Relaxed surfaces of SbHg2Ag2Zr15 (P42/m)

Miller indices refer to the conventional cell with roughly a = 12.4 Å, c = 5.6 Å. A slab's termination, or an adsorbate's site, needn't be the most stable one. Unless it was free, the lattice is the bulk crystal's, which may come from another functional.

A (111) slab (12 Ag, 12 Hg, 6 Sb and 90 Zr atoms), relaxed in r2SCAN+rVV10 with the first 48 atoms held:
120
Lattice="13.5884 0 0 2.273 13.3969 0 0 0 28.8578" pbc="T T F"
Ag 5.654 5.907 11.713
Zr 2.825 1.803 11.954
Zr 13.028 1.827 11.955
Zr 14.722 11.888 11.97
Ag 1.136 4.389 12.194
Zr 2.844 6.963 12.414
Zr 13.047 6.962 12.434
Zr 3.375 10.351 12.427
Sb 10.179 2.859 12.657
Zr 5.667 8.764 12.887
Zr 6.199 12.152 12.9
Zr 9.584 12.153 12.88
Ag 5.633 1.329 13.12
Zr 7.909 7.226 13.344
Zr 3.944 3.914 13.36
Zr 7.33 3.891 13.359
Ag 3.389 13.207 13.601
Zr 10.176 5.723 13.827
Zr 10.747 9.077 13.83
Zr 14.149 9.074 13.831
Hg 12.435 11.666 14.061
Zr 8.452 0.837 14.284
Zr 11.881 0.859 14.322
Zr 12.468 4.189 14.309
Hg 7.913 10.117 14.528
Zr 1.114 2.659 14.765
Zr 1.698 5.994 14.782
Zr 5.079 5.988 14.757
Sb 3.385 8.597 15.004
Zr 3.383 1.139 15.242
Zr 5.072 11.2 15.226
Zr 15.279 11.207 15.251
Hg 12.445 7.078 15.48
Zr 6.204 2.939 15.686
Zr 9.633 2.961 15.724
Zr 7.89 13.006 15.699
Hg 7.923 5.529 15.947
Zr 6.209 8.121 16.176
Zr 9.611 8.117 16.177
Zr 10.181 11.471 16.181
Ag 3.381 3.987 16.407
Zr 2.825 13.28 16.648
Zr 13.028 13.304 16.649
Zr 12.449 9.969 16.664
Ag 12.452 2.469 16.888
Zr 10.774 5.042 17.128
Zr 14.159 5.043 17.108
Zr 14.691 8.431 17.121
Ag 3.498 6.434 7.74
Zr 5.194 9.175 7.756
Zr 1.642 8.781 7.903
Zr 5.499 12.378 8.005
Sb 12.443 4.817 8.058
Zr 6.275 0.897 8.301
Zr 7.805 10.808 8.312
Zr 9.51 0.548 8.371
Ag 8.039 3.234 8.582
Zr 9.701 5.921 8.589
Zr 6.155 5.538 8.818
Zr 10.202 9.153 8.813
Ag 3.463 1.765 9.088
Zr 2.83 10.939 9.108
Zr 13.168 10.967 9.103
Zr 12.451 7.667 9.167
Hg 12.437 0.223 9.354
Zr 0.616 2.811 9.503
Zr 10.765 2.755 9.592
Zr 1.123 6.097 9.615
Hg 10.188 12.007 9.766
Zr 7.341 7.949 9.895
Zr 3.354 4.567 10.137
Zr 4.028 7.964 10.088
Sb 5.632 10.536 10.352
Zr 7.375 13.051 10.503
Zr 5.653 3.046 10.647
Zr 3.906 13.113 10.573
Hg 14.73 8.989 10.825
Zr 7.903 1.496 10.987
Zr 8.477 4.928 10.966
Zr 11.9 4.859 11.023
Hg 10.197 7.436 11.252
Zr 12.459 13.352 11.442
Zr 8.452 10.022 11.481
Zr 11.881 10.056 11.48
Sb 7.907 0.944 17.364
Zr 3.38 6.889 17.612
Zr 3.924 10.211 17.602
Zr 7.352 10.253 17.563
Ag 5.66 12.806 17.805
Zr 1.697 1.994 18.044
Zr 5.084 1.899 18.093
Zr 5.616 5.356 18.058
Ag 14.693 11.266 18.215
Zr 7.874 3.808 18.478
Zr 8.462 7.187 18.506
Zr 11.935 7.16 18.533
Hg 10.193 9.752 18.68
Zr 10.177 2.289 19.004
Zr 8.503 12.34 19.127
Zr 11.828 12.369 19.057
Hg 5.638 8.231 19.298
Zr 12.421 0.747 19.379
Zr 2.758 4.097 19.379
Zr 12.892 4.027 19.51
Sb 14.713 6.65 19.741
Zr 3.411 12.537 19.83
Zr 2.69 9.336 19.993
Zr 13.021 9.328 19.961
Hg 10.132 5.128 20.077
Zr 5.68 11.11 20.237
Zr 7.438 1.315 20.332
Zr 3.952 0.943 20.416
Hg 5.499 3.631 20.588
Zr 4.034 6.225 20.669
Zr 7.355 6.016 20.78
Zr 7.982 9.455 20.775
Ag 1.084 1.955 20.899
Zr 14.215 11.613 21.008
Zr 10.284 7.933 21.073
Zr 10.578 11.105 21.261

A (121) slab (12 Ag, 12 Hg, 6 Sb and 90 Zr atoms), relaxed in r2SCAN+rVV10 with the first 40 atoms held:
120
Lattice="13.5884 0 0 4.546 16.0199 0 0 0 25.8234" pbc="T T F"
Zr 4 0.822 11.425
Zr 9.653 3.998 11.438
Zr 5.114 7.225 11.444
Zr 8.516 7.221 11.444
Zr 14.154 10.437 11.433
Zr 13.054 13.628 11.444
Zr 9.668 13.651 11.436
Zr 0.571 0.812 11.469
Zr 13.034 4 11.463
Zr 3.951 10.444 11.451
Zr 9.069 0.814 12.431
Zr 6.835 2.41 12.419
Zr 4.543 4.019 12.43
Zr 13.623 7.201 12.438
Zr 11.331 8.854 12.413
Zr 9.089 10.458 12.399
Zr 6.821 12.036 12.421
Zr 4.53 13.645 12.432
Zr 15.884 15.241 12.42
Zr 2.276 5.597 12.451
Zr 1.697 2.404 13.415
Zr 11.9 2.426 13.407
Zr 7.414 5.611 13.399
Zr 10.799 5.618 13.418
Zr 2.849 8.834 13.407
Zr 6.251 8.83 13.407
Zr 11.919 12.055 13.388
Zr 15.3 12.057 13.413
Zr 7.365 15.233 13.425
Zr 10.794 15.243 13.382
Ag 13.589 0.024 14.394
Sb 4.546 1.623 14.388
Ag 9.092 3.222 14.382
Ag 13.609 4.814 14.398
Hg 4.563 6.423 14.386
Hg 9.085 8.04 14.379
Sb 13.613 9.633 14.388
Hg 4.553 11.225 14.398
Hg 9.075 12.843 14.39
Ag 13.617 14.452 14.378
Zr 6.38 4.188 7.646
Zr 11.759 6.993 7.603
Zr 15.44 7.405 7.649
Zr 7.256 10.237 7.646
Zr 6.396 13.839 7.606
Zr 7.253 0.65 7.696
Zr 10.9 0.97 7.72
Zr 2.718 3.835 7.662
Zr 10.906 10.648 7.709
Zr 16.304 13.444 7.704
Zr 2.244 0.79 8.526
Zr 13.605 2.411 8.51
Zr 11.362 4.028 8.539
Zr 9.08 5.658 8.523
Zr 6.801 7.225 8.481
Zr 4.539 8.835 8.494
Zr 15.857 10.421 8.525
Zr 13.619 12.033 8.528
Zr 11.35 13.648 8.52
Zr 9.08 15.206 8.517
Zr 5.123 2.425 9.403
Zr 8.512 2.409 9.422
Zr 3.99 5.636 9.381
Zr 14.147 5.624 9.379
Zr 9.656 8.811 9.372
Zr 13.031 8.815 9.389
Zr 5.124 12.028 9.4
Zr 8.494 12.051 9.376
Zr 14.17 15.22 9.414
Zr 17.603 15.212 9.401
Ag 6.816 0.027 10.494
Ag 11.338 1.599 10.506
Hg 2.287 3.227 10.5
Hg 6.806 4.82 10.495
Sb 11.343 6.418 10.481
Hg 2.279 8.004 10.505
Hg 6.813 9.633 10.497
Ag 11.336 11.232 10.49
Ag 15.882 12.835 10.503
Sb 6.826 14.438 10.481
Zr 6.246 4 15.344
Zr 16.459 13.698 15.346
Zr 10.771 0.799 15.388
Zr 7.407 0.875 15.383
Zr 2.873 4.044 15.436
Zr 11.967 7.245 15.367
Zr 15.264 7.176 15.41
Zr 10.777 10.4 15.366
Zr 7.394 10.457 15.357
Zr 6.217 13.641 15.392
Zr 11.369 13.661 16.245
Zr 2.25 0.822 16.31
Zr 13.624 2.423 16.251
Zr 11.354 4.033 16.257
Zr 9.059 5.59 16.345
Zr 4.551 8.815 16.306
Zr 13.663 12.073 16.341
Zr 9.075 15.255 16.329
Zr 6.831 7.159 16.357
Zr 15.889 10.488 16.363
Zr 14.143 5.436 17.325
Zr 9.587 8.774 17.305
Zr 13.103 8.935 17.329
Zr 8.574 12.14 17.348
Zr 14.118 15.111 17.334
Zr 5.045 2.395 17.396
Zr 8.635 2.588 17.351
Zr 4.142 5.751 17.387
Zr 4.996 11.908 17.387
Zr 17.608 15.333 17.365
Hg 6.855 0.094 18.112
Ag 11.398 1.687 18.102
Ag 11.363 6.396 18.086
Ag 2.279 7.976 18.097
Hg 6.829 9.645 18.12
Hg 11.32 11.226 18.124
Hg 6.751 14.395 18.143
Ag 2.279 3.2 18.153
Sb 6.79 4.732 18.224
Sb 15.929 12.926 18.218

A (310) slab (12 Ag, 12 Hg, 6 Sb and 90 Zr atoms), relaxed in r2SCAN+rVV10 with the first 40 atoms held:
120
Lattice="5.5575 0 0 0 39.212 0 0 0 25.8321" pbc="T T F"
Zr 2.779 10.789 11.449
Zr 0 20.612 11.442
Zr 2.779 26.456 11.428
Zr 0 28.41 11.421
Zr 2.779 2.908 11.473
Zr 0 4.906 11.459
Zr 0 12.749 11.46
Zr 2.779 18.656 11.461
Zr 2.779 34.315 11.45
Zr 0 36.265 11.485
Zr 1.401 7.861 12.449
Zr 4.156 7.861 12.449
Zr 1.401 15.666 12.421
Zr 4.156 15.666 12.421
Zr 1.377 23.541 12.416
Zr 4.18 23.541 12.416
Zr 1.389 31.37 12.435
Zr 4.168 31.37 12.435
Zr 1.377 39.198 12.454
Zr 4.18 39.198 12.454
Zr 0 2.915 13.428
Zr 2.779 4.871 13.409
Zr 0 10.778 13.409
Zr 2.779 12.738 13.42
Zr 0 18.621 13.411
Zr 2.779 20.62 13.396
Zr 0 26.475 13.384
Zr 2.779 28.424 13.419
Zr 0 34.329 13.448
Zr 2.779 36.284 13.441
Ag 2.779 1.945 14.399
Sb 0 5.882 14.395
Ag 2.779 9.819 14.391
Ag 0 13.72 14.38
Hg 2.779 17.657 14.388
Hg 0 21.574 14.407
Sb 2.779 25.488 14.395
Hg 0 29.402 14.384
Hg 2.779 33.319 14.403
Ag 0 37.255 14.411
Zr 0 16.922 7.614
Zr 2.779 30.187 7.645
Zr 2.779 37.979 7.598
Zr 0 1.253 7.66
Zr 2.779 6.659 7.67
Zr 0 9.026 7.709
Zr 2.779 14.414 7.742
Zr 2.779 22.337 7.74
Zr 0 24.714 7.693
Zr 0 32.569 7.68
Zr 1.391 3.929 8.514
Zr 4.167 3.929 8.514
Zr 1.382 11.74 8.539
Zr 4.175 11.74 8.539
Zr 1.403 19.576 8.543
Zr 4.155 19.576 8.543
Zr 1.388 27.461 8.497
Zr 4.169 27.461 8.497
Zr 1.377 35.325 8.532
Zr 4.18 35.325 8.532
Zr 0 38.224 9.335
Zr 2.779 0.971 9.39
Zr 0 6.845 9.425
Zr 2.779 8.83 9.429
Zr 0 14.704 9.416
Zr 2.779 16.672 9.364
Zr 0 22.57 9.441
Zr 2.779 24.544 9.397
Zr 0 30.369 9.378
Zr 2.779 32.344 9.424
Hg 0 1.941 10.506
Hg 2.779 5.877 10.519
Ag 0 9.791 10.52
Ag 2.779 13.723 10.514
Sb 0 17.649 10.484
Ag 2.779 21.592 10.506
Ag 0 25.496 10.487
Hg 2.779 29.418 10.503
Hg 0 33.324 10.517
Sb 2.779 37.256 10.482
Zr 2.779 14.736 15.335
Zr 2.779 22.602 15.345
Zr 0 0.952 15.399
Zr 2.779 6.879 15.405
Zr 0 8.789 15.353
Zr 0 16.613 15.359
Zr 2.779 30.4 15.434
Zr 0 32.31 15.37
Zr 2.779 38.278 15.398
Zr 0 24.487 15.472
Zr 1.397 3.909 16.3
Zr 4.161 3.909 16.3
Zr 1.399 11.804 16.322
Zr 4.159 11.804 16.322
Zr 1.384 19.611 16.307
Zr 4.174 19.611 16.307
Zr 1.392 27.427 16.301
Zr 4.165 27.427 16.301
Zr 1.378 35.275 16.365
Zr 4.18 35.275 16.365
Zr 2.779 1.135 17.334
Zr 0 6.642 17.345
Zr 2.779 8.888 17.315
Zr 2.779 24.674 17.336
Zr 0 38.16 17.31
Zr 0 14.48 17.399
Zr 2.779 16.684 17.393
Zr 0 22.412 17.389
Zr 0 30.309 17.373
Zr 2.779 32.579 17.382
Ag 0 1.986 18.146
Hg 0 9.745 18.097
Hg 0 17.526 18.091
Hg 2.779 21.644 18.138
Ag 2.779 29.429 18.117
Ag 2.779 37.338 18.102
Hg 2.779 5.887 18.221
Sb 2.779 13.779 18.205
Ag 0 25.599 18.192
Sb 0 33.257 18.224

A (201) slab (12 Ag, 12 Hg, 6 Sb and 90 Zr atoms), relaxed in r2SCAN+rVV10 with the first 43 atoms held:
120
Lattice="12.3999 0 0 0 16.6524 0 0 0 28.2381" pbc="T T F"
Zr 2.494 13.901 11.821
Sb 0 15.745 12.05
Zr 9.906 0.937 12.279
Zr 4.344 11.142 12.445
Zr 7.456 6.937 12.482
Hg 1.227 11.123 12.461
Zr 10.503 11.126 12.459
Zr 7.443 15.289 12.459
Zr 4.979 4.643 12.689
Hg 2.483 6.506 12.869
Zr 0 8.346 13.084
Zr 0.647 1.883 13.281
Ag 3.736 1.872 13.291
Zr 6.813 1.873 13.289
Zr 9.913 6.006 13.316
Zr 9.891 14.363 13.289
Zr 7.421 12.066 13.498
Ag 4.959 13.91 13.695
Zr 2.494 15.772 13.908
Zr 12.397 5.107 14.123
Zr 3.106 9.272 14.121
Sb 6.2 9.274 14.119
Zr 9.294 9.276 14.117
Zr 0.003 13.441 14.115
Zr 9.906 2.776 14.33
Ag 7.441 4.637 14.544
Zr 4.979 6.482 14.74
Zr 5.587 0.022 14.949
Ag 8.664 0.023 14.948
Zr 2.509 4.185 14.949
Zr 2.487 12.541 14.922
Zr 11.753 0.012 14.957
Zr 0 10.201 15.154
Hg 9.917 12.042 15.37
Zr 7.421 13.905 15.549
Zr 4.957 3.259 15.779
Zr 1.897 7.422 15.779
Zr 8.056 7.406 15.793
Hg 11.173 7.425 15.777
Zr 4.944 11.61 15.756
Zr 2.494 0.958 15.96
Sb 0 2.802 16.188
Zr 9.906 4.647 16.417
Hg 11.085 16.537 7.71
Zr 8.08 0.275 7.834
Sb 12.369 12.099 8.035
Zr 9.81 13.663 8.202
Zr 7.109 3.098 8.525
Zr 10.651 7.577 8.523
Zr 4.965 0.763 8.592
Zr 7.292 11.637 8.571
Hg 2.594 2.802 8.88
Zr 0 4.419 9.016
Zr 9.869 2.36 9.149
Zr 6.868 14.797 9.11
Zr 0.774 14.862 9.131
Zr 9.852 10.635 9.176
Zr 7.589 8.239 9.327
Ag 3.78 14.755 9.302
Ag 5.005 10.175 9.726
Zr 2.468 11.918 9.698
Zr 9.365 5.563 9.944
Zr 0.031 1.413 9.987
Sb 6.213 5.585 9.995
Zr 3.176 5.74 9.973
Zr 12.395 9.741 9.967
Zr 9.922 15.689 10.216
Ag 7.438 0.897 10.508
Zr 5.009 2.752 10.642
Zr 2.545 0.469 10.827
Zr 2.485 8.841 10.792
Zr 5.604 12.988 10.846
Zr 11.777 12.987 10.846
Ag 8.689 12.962 10.851
Zr 0.052 6.504 10.959
Hg 9.93 8.324 11.284
Zr 7.467 10.167 11.422
Zr 8.044 3.701 11.606
Zr 1.858 3.758 11.613
Zr 4.952 7.874 11.621
Zr 5.007 16.214 11.648
Hg 11.164 3.719 11.655
Zr 7.385 2.329 16.594
Zr 7.451 10.668 16.62
Hg 1.235 14.825 16.586
Zr 4.355 14.845 16.63
Zr 10.541 14.794 16.627
Zr 4.936 8.381 16.806
Hg 2.475 10.219 16.949
Zr 12.346 12.022 17.289
Zr 9.859 1.424 17.408
Zr 6.809 5.546 17.381
Ag 3.721 5.59 17.364
Zr 0.595 5.602 17.491
Zr 9.926 9.697 17.458
Zr 7.387 15.797 17.597
Ag 4.954 0.991 17.734
Zr 2.479 2.873 18.012
Sb 6.19 12.961 18.24
Zr 12.374 0.491 18.254
Zr 0.021 8.786 18.273
Zr 9.234 12.803 18.261
Zr 3.029 12.976 18.292
Zr 9.879 6.611 18.457
Ag 7.39 8.381 18.512
Ag 8.614 3.788 18.944
Zr 4.818 10.305 18.915
Zr 11.624 3.582 19.035
Zr 5.532 3.738 19.132
Zr 2.608 7.965 19.09
Zr 2.534 16.183 19.1
Zr 12.391 14.125 19.216
Hg 9.8 15.749 19.357
Zr 5.127 6.872 19.63
Zr 7.406 1.126 19.655
Zr 1.741 10.956 19.709
Zr 5.285 15.435 19.72
Zr 2.649 4.871 19.979
Zr 4.31 1.601 20.418
Hg 1.323 2.012 20.541
